Relaxed structures: amorphous Sb11Si5Se84

A learned potential made each cell by melting and quenching, and DFT then relaxed it at 0 K.

A cell of the glass, with its volume free (Sb12Se87Si5), relaxed in r2SCAN+rVV10:
104
Lattice="14.7607 0 0 0 14.7607 0 0 0 14.7607" pbc="T T T"
Se 4.478 3.148 0.048
Se 13.118 4.635 0.086
Se 14.444 13.119 0.172
Se 0.689 5.035 0.469
Se 9.825 4.344 0.724
Se 2.745 9.156 0.664
Se 1.265 1.529 0.967
Se 1.646 13.963 1.093
Se 0.516 8.738 1.316
Se 11.411 9.941 1.271
Se 3.769 4.851 1.419
Se 9.128 9.403 1.435
Se 10.468 13.545 1.59
Se 6.63 7.219 1.711
Si 5.194 12.6 1.979
Se 0.654 6.604 2.244
Se 4.76 0.066 2.316
Se 11.929 11.937 2.442
Se 8.049 1.367 2.618
Se 3.884 9.428 2.696
Se 7.259 12.393 2.937
Se 11.249 2.615 3.164
Se 3.498 11.692 3.201
Se 7.074 5.526 3.328
Se 12.276 6.65 3.352
Si 6.692 14.55 3.505
Se 13.529 14.671 3.647
Se 3.66 3.668 3.663
Se 9.989 6.278 3.711
Se 14.708 3.602 3.886
Sb 9.564 8.844 3.954
Si 9.551 1.661 4.33
Se 0.08 11.221 4.391
Sb 4.745 5.95 4.488
Se 0.895 0.155 4.769
Sb 12.408 3.922 5.134
Se 7.223 8.557 5.064
Se 10.13 14.388 5.28
Si 12.352 0.095 5.603
Se 1.701 6.441 5.609
Sb 1.737 3.765 5.742
Se 13.074 7.183 5.652
Se 8.734 3.206 5.786
Si 0.43 12.955 5.828
Se 6.599 14.428 5.756
Se 7.322 10.575 6.276
Sb 1.277 9.97 6.361
Se 3.37 0.937 6.463
Sb 12.069 10.38 6.463
Sb 6.46 2.102 6.684
Se 11.099 7.877 6.712
Se 12.673 1.948 6.849
Se 5.326 5.23 6.918
Se 13.209 13.267 7.068
Se 2.074 12.291 7.23
Se 4.63 7.366 7.644
Se 1.598 1.527 7.85
Se 2.308 6.938 7.846
Se 14.044 9.864 8.09
Se 8.577 9.958 8.194
Se 10.381 11.442 8.21
Se 8.642 5.921 8.612
Se 9.538 1.966 8.686
Se 13.926 4.293 8.931
Se 7.258 1.218 9.006
Se 14.086 6.668 8.966
Se 4.707 10.45 9.074
Se 5.852 12.521 9.198
Se 2.799 2.749 9.514
Se 10.681 5.105 9.478
Se 4.244 14.203 9.502
Se 13.877 0.496 9.93
Sb 11.735 7.465 9.901
Se 7.435 6.725 10.436
Se 2.063 8.488 10.501
Se 11.786 14.4 10.577
Se 10.447 1.57 10.793
Se 12.608 10.982 10.779
Sb 0.851 3.893 10.875
Se 4.148 5.171 11.106
Se 6.44 4.788 11.373
Sb 3.706 10.252 11.476
Se 7.857 11.182 11.761
Se 3.773 13.95 11.79
Se 14.555 1.721 11.859
Se 14.668 10.962 11.881
Se 9.381 9.432 12.284
Se 12.257 7.274 12.485
Se 12.776 4.931 12.575
Se 1.482 7.555 12.579
Se 5.339 8.557 12.63
Se 0.177 13.162 12.613
Se 7.396 14.563 12.638
Se 11.36 10.522 12.832
Se 5.242 0.562 13.01
Sb 3.795 6.609 13.302
Se 2.451 2.289 13.855
Se 11.667 1.459 14.036
Se 9.206 6.068 14.018
Se 9.502 2.461 14.11
Sb 7.692 12.349 14.084
Se 11.044 13.971 14.08
Se 6.895 6.015 14.468
Se 5.173 11.861 14.602

A cell of the glass, with its volume free (Sb10Se82Si5), relaxed in r2SCAN+rVV10:
97
Lattice="14.5126 0 0 0 14.5126 0 0 0 14.5126" pbc="T T T"
Se 4.891 3.279 0.084
Se 8.872 13.923 0.152
Se 12.673 13.818 0.313
Sb 4.532 9.495 0.431
Se 11.263 2.545 0.562
Sb 1.144 3.226 0.677
Se 11.166 10.849 0.8
Se 6.376 6.647 1.158
Se 6.872 10.491 1.153
Se 3.317 4.577 1.261
Se 11.296 6.178 1.285
Sb 13.898 6.551 1.323
Se 5.514 1.429 1.367
Se 3.222 11.399 1.61
Se 1.831 0.939 1.901
Se 0.358 9.829 2.508
Se 14.402 4.327 2.648
Se 7.345 2.007 2.752
Se 8.041 6.338 2.772
Se 14.381 0.534 3.079
Se 9.219 8.374 3.209
Se 10.94 3.548 3.385
Se 10.087 14.34 3.388
Se 13.544 8.221 3.5
Se 5.147 8.705 3.739
Sb 2.731 9.879 3.714
Se 11.524 12.741 4.216
Se 3.985 13.575 4.238
Se 4.789 4.827 4.403
Se 11.415 1.559 4.47
Se 6.351 13.638 4.826
Se 6.56 1.45 4.909
Se 2.039 7.387 4.886
Se 9.81 4.908 4.984
Si 4.266 6.996 4.974
Se 0.664 0.869 5.281
Se 2.858 11.994 5.42
Se 9.105 8.761 5.51
Sb 1.401 4.371 5.748
Se 11.618 6.178 5.8
Se 7.757 10.702 5.755
Se 10.265 13.088 6.266
Se 14.05 2.621 6.384
Si 4.886 4.64 6.701
Se 14.406 12.903 6.984
Se 5.05 6.907 7.143
Se 5.887 10.35 7.112
Se 0.417 6.202 7.359
Se 3.147 3.452 7.512
Se 6.701 3.628 7.61
Sb 8.202 5.77 7.66
Se 10.79 11.555 7.894
Si 11.66 5.606 8.038
Se 5.369 0.273 8.26
Se 2.792 9.08 8.319
Se 14.182 10.839 8.321
Se 1.131 14.161 8.436
Sb 7.527 13.297 8.457
Se 10.061 4.144 8.61
Se 13.653 4.794 8.81
Se 9.483 8.488 8.955
Se 11.662 7.558 9.228
Se 6.675 10.961 9.268
Se 1.707 10.929 9.452
Se 10.504 0.298 9.593
Se 11.825 12.901 9.632
Se 14.107 0.762 9.913
Se 7.886 7.043 9.944
Se 3.548 7.925 10.222
Se 4.902 1.008 10.442
Se 5.477 4.77 10.488
Se 1.264 2.216 10.598
Se 8.519 14.145 10.716
Sb 1.177 7.244 11.049
Se 6.394 2.679 11.151
Se 0.096 12.308 11.447
Se 2.147 5.044 12.051
Se 12.673 9.9 12.051
Se 10.264 4.825 12.331
Se 4.405 5.656 12.395
Se 11.268 8.061 12.429
Se 8.608 10.468 12.383
Se 4.839 10.696 12.64
Se 3.122 13.885 12.672
Se 1.884 1.384 12.753
Se 1.642 8.917 13.02
Se 13.693 4.856 13.27
Se 1.361 12.417 13.303
Se 8.253 4.319 13.408
Sb 10.787 12.58 13.393
Se 7.381 6.528 13.539
Se 6.872 13.585 13.451
Si 6.835 11.317 13.56
Se 12.918 1.371 13.789
Se 14.065 9.549 13.956
Si 11.654 4.623 14.14
Sb 9.664 8.982 14.304

A cell of the glass, with its volume free (Sb12Se86Si5), relaxed in r2SCAN+rVV10:
103
Lattice="14.6956 0 0 0 14.6956 0 0 0 14.6956" pbc="T T T"
Se 5.801 11.187 0.214
Se 4.688 7.461 0.253
Sb 9.466 2.982 0.371
Se 13.915 5.843 0.46
Sb 10.702 10.002 0.596
Se 1.499 5.375 0.666
Se 13.142 3.686 1.112
Se 13.659 14.482 1.177
Se 6.134 0.069 1.309
Se 9.671 0.566 1.42
Se 8.304 9.059 1.355
Se 3.914 13.996 1.505
Se 6.908 5.086 1.791
Se 1.434 8.423 1.764
Se 4.686 5.909 2.06
Sb 5.164 9.244 2.098
Sb 7.17 12.556 2.144
Se 0.756 13.532 2.364
Se 11.044 11.755 2.468
Se 11.467 7.566 2.713
Se 2.759 10.082 2.724
Se 13.051 10.883 3.341
Se 10.173 1.379 3.642
Sb 8.925 7.999 3.626
Se 8.065 5.478 3.783
Se 5.295 11.905 3.881
Sb 0.834 0.912 3.961
Se 4.648 2.866 4.02
Se 14.151 5.1 3.96
Se 6.979 2.462 4.128
Se 12.687 3.313 4.342
Si 12.088 9.036 4.333
Se 1.401 4.32 5.03
Se 6.602 8.459 4.991
Se 10.27 14.278 5.066
Se 10.097 9.611 5.344
Se 6.628 10.71 5.5
Se 7.935 13.842 5.452
Se 2.713 14.629 5.499
Se 0.769 11.331 5.635
Se 13.618 8.145 5.748
Se 13.835 14.675 5.731
Se 3.697 6.91 5.774
Se 7.184 1.233 6.128
Se 4.195 3.333 6.33
Si 0.948 13.482 6.404
Se 12.166 3.251 6.645
Se 9.928 3.844 6.639
Se 1.733 6.067 6.625
Se 10.024 6.23 6.562
Se 5.233 5.369 6.79
Se 2.51 10.288 6.907
Se 12.187 11.521 6.928
Sb 12.383 9.073 7.888
Se 4.546 12.845 7.862
Se 8.309 6.825 8.017
Se 10.217 11.966 8.155
Se 5.145 8.67 8.623
Si 2.635 11.813 8.646
Se 0.892 13.26 8.689
Se 11.308 0.656 8.876
Se 4.605 0.29 8.988
Se 2.706 3.668 9.097
Se 13.655 6.295 9.183
Se 9.112 1.278 9.303
Se 1.609 1.642 9.402
Se 14.351 9.848 9.415
Se 7.863 13.915 9.637
Se 0.735 7.748 9.686
Se 14.14 2.723 9.934
Se 9.377 7.837 9.871
Sb 5.544 10.632 10.246
Se 11.26 12.481 10.201
Se 6.488 3.463 10.307
Se 10.859 4.38 10.435
Sb 5.876 7.04 10.609
Se 2.942 10.961 10.716
Se 12.737 1.087 10.778
Se 11.338 10.364 11.211
Se 4.577 14.659 11.234
Si 9.87 6.176 11.406
Sb 4.082 3.58 11.471
Sb 13.022 5.352 11.566
Se 3.66 6.17 11.557
Se 6.903 13.84 11.697
Se 9.143 10.269 12.151
Se 5.9 9.043 12.29
Se 13.945 12.549 12.329
Si 7.283 3.602 12.441
Se 11.48 7.208 12.643
Se 1.272 13.688 12.672
Se 8.882 1.98 12.775
Se 8.16 5.73 12.876
Se 14.275 9.148 13.462
Se 1.856 3.899 13.573
Sb 0.062 0.987 13.814
Se 5.653 3.488 13.932
Se 9.422 11.841 13.907
Se 11.825 3.022 13.971
Se 1.77 8.821 14.141
Se 13.707 11.281 14.288
Se 3.849 12.468 14.402
Se 2.338 1.854 14.677

A cell of the glass, with its volume free (Sb12Se86Si5), relaxed in r2SCAN+rVV10:
103
Lattice="14.6924 0 0 0 14.6924 0 0 0 14.6924" pbc="T T T"
Sb 11.665 5.294 0.402
Se 9.358 2.8 0.52
Se 2.333 5.487 0.508
Sb 1.2 12.291 0.7
Se 8.046 11.395 0.752
Se 5.852 1.37 1.003
Se 9.555 6.799 1.049
Se 11.967 13.436 0.974
Se 6.111 4.952 1.133
Se 11.54 10.025 1.358
Sb 0.406 4.147 1.727
Se 7.719 0.221 1.93
Se 13.445 6.196 2.079
Se 1.689 8.566 2.114
Se 10.841 3.539 2.203
Se 6.805 12.744 2.241
Se 6.599 6.974 2.282
Se 3.884 9.47 2.349
Si 9.77 11.16 2.257
Se 2.93 13.49 2.372
Se 4.373 1.712 2.782
Se 0.145 10.159 2.819
Se 10.533 13.254 2.876
Sb 10.821 8.133 3.047
Se 1.638 0.586 3.118
Se 12.968 1.204 3.154
Se 4.212 4.006 3.576
Se 4.94 7.851 3.683
Se 14.334 14.056 3.685
Se 9.024 9.8 3.94
Se 13.735 9.247 4.821
Sb 4.494 11.951 4.822
Se 0.741 5.088 5.083
Se 8.799 5.942 5.153
Se 12.522 11.193 5.174
Se 12.958 2.235 5.3
Se 8.313 14.06 5.262
Se 9.891 1.289 5.7
Se 2.061 11.703 5.736
Se 0.465 2.792 5.761
Se 3.91 3.384 5.802
Se 13.673 6.136 6.063
Se 5.047 14.241 6.051
Se 6.818 6.683 6.278
Se 3.012 7.308 6.455
Se 5.647 10.243 6.477
Se 6.086 3.063 6.58
Se 2.947 0.169 6.942
Se 13.489 12.496 6.907
Se 10.116 5.514 7.02
Se 9.875 11.346 7.2
Se 8.158 13.004 7.27
Se 10.563 0.889 7.824
Se 6.499 4.977 7.847
Se 10.983 7.561 7.83
Sb 3.596 9.489 7.847
Se 2.375 12.802 7.825
Se 0.03 9.376 8.109
Se 2.057 6.22 8.251
Se 14.496 7.119 8.326
Sb 11.754 12.15 8.848
Sb 8.733 8.727 8.854
Se 0.028 0.993 9.022
Se 9.373 2.567 9.11
Se 12.701 4.216 9.243
Se 6.182 0.736 9.388
Se 5.027 8.081 9.592
Se 12.391 9.726 9.631
Se 6.86 11.308 9.724
Se 14.653 3.153 9.987
Se 4.203 1.696 10.259
Se 7.75 6.869 10.483
Se 11.038 3.113 10.585
Se 14.101 14.162 10.684
Se 10.145 9.862 10.797
Si 5.367 9.971 10.827
Se 3.382 11.171 10.796
Se 9.125 14.12 10.951
Si 7.134 0.323 11.431
Se 12.576 6.443 11.593
Se 0.293 6.639 11.579
Se 9.513 6.163 11.897
Se 1.374 14.063 12.027
Se 4.71 5.09 12.102
Sb 7.837 11.878 12.095
Si 4.969 2.767 12.152
Se 7.199 2.394 12.462
Si 2.644 10.354 12.791
Se 6 13.602 12.784
Se 6.151 9.685 12.888
Se 0.376 10.429 12.929
Sb 1.853 4.088 13.037
Se 3.2 8.171 13.187
Sb 9.674 8.35 13.287
Se 12.256 7.958 13.447
Se 6.513 5.584 13.608
Se 10.811 1.7 13.71
Se 3.481 2.063 13.733
Sb 0.727 7.89 13.89
Se 10.566 14.069 13.88
Se 14.247 3.279 14.131
Se 0.527 14.531 14.146
Se 3.497 11.765 14.375

A cell of the glass, with its volume free (Sb10Se82Si5), relaxed in r2SCAN+rVV10:
97
Lattice="14.2955 0 0 0 14.2955 0 0 0 14.2955" pbc="T T T"
Se 0.962 12.814 0.148
Se 9.025 3.43 0.303
Se 5.78 1.79 0.543
Se 1.749 2.349 0.967
Se 13.743 0.105 1.122
Se 12.069 12.701 1.173
Se 0.041 3.916 1.629
Se 7.205 6.544 1.716
Se 13.504 8.242 1.661
Se 3.03 10.115 1.657
Se 4.473 0.204 1.823
Se 3.285 5.6 1.767
Sb 8.661 8.686 1.892
Si 8.789 4.937 2.009
Se 10.919 5.754 2.075
Se 8.481 0.024 2.152
Si 9.237 2.147 2.21
Se 4.665 8.74 2.682
Se 4.786 4.084 2.781
Se 13.955 10.185 2.828
Se 11.399 1.984 2.878
Sb 3.109 2.01 3.177
Se 10.568 7.692 3.358
Se 2.026 6.41 3.522
Se 14.217 0.544 3.691
Se 8.167 3.535 3.694
Se 6.75 11.818 3.672
Sb 10.635 13.853 3.692
Se 0.52 4.52 3.795
Se 8.936 11.195 4.369
Se 5.385 10.085 4.464
Se 3.026 12.694 4.555
Se 0.732 9.514 4.836
Se 0.667 13.029 4.864
Se 5.393 3.265 5.865
Se 8.001 6.337 5.889
Se 12.102 12.057 5.944
Se 7.032 0.067 5.993
Se 9.502 0.506 6.016
Se 13.093 8.888 6.03
Se 4.129 14.182 6.009
Sb 12.475 1.794 6.52
Se 13.541 6.626 6.507
Se 2.13 3.373 6.718
Se 8.475 11.12 6.717
Sb 5.573 5.719 6.809
Se 10.989 3.84 7.299
Se 9.91 9.364 7.26
Se 14.166 3.555 7.425
Se 6.285 1.721 7.463
Si 8.362 7.698 7.638
Se 2.605 9.452 7.804
Sb 10.802 13.027 7.895
Sb 0.414 10.818 8.446
Se 6.383 8.504 8.467
Se 3.034 2.182 8.554
Se 9.31 2.837 8.569
Se 0.292 6.744 8.613
Sb 4.18 12.519 8.605
Se 1.67 13.133 8.567
Se 12.454 0.522 8.764
Se 5.926 4.868 9.248
Se 9.217 6.668 9.502
Se 8.754 13.905 9.579
Se 11.495 11.123 9.759
Si 6.96 6.792 9.93
Se 12.939 5.695 9.977
Se 7.539 11.991 9.99
Se 2.298 3.905 10.104
Si 2.77 9.347 10.096
Se 4.231 0.212 10.478
Se 3.214 7.137 10.492
Se 4.414 10.724 10.74
Se 9.544 3.388 10.84
Se 0.746 10.001 10.905
Se 6.215 1.283 11.107
Se 0.722 0.47 11.348
Se 12.233 12.551 11.445
Se 8.562 10.639 11.648
Se 12.378 7.09 11.733
Se 10.49 1.458 11.841
Se 14.088 2.586 11.843
Se 6.903 7.394 12.103
Se 2.991 3.47 12.267
Se 5.094 4.505 12.559
Sb 4.414 7.003 12.789
Se 2.242 14.149 13.045
Se 6.979 0.557 13.242
Se 12.189 2.275 13.225
Sb 10.284 12.404 13.237
Se 13.832 6.178 13.39
Se 3.688 10.441 13.69
Se 5.408 12.117 13.762
Se 9.763 8.392 13.852
Se 7.328 10.867 13.88
Se 0.907 7.845 14.24
Se 11.268 10.17 14.249
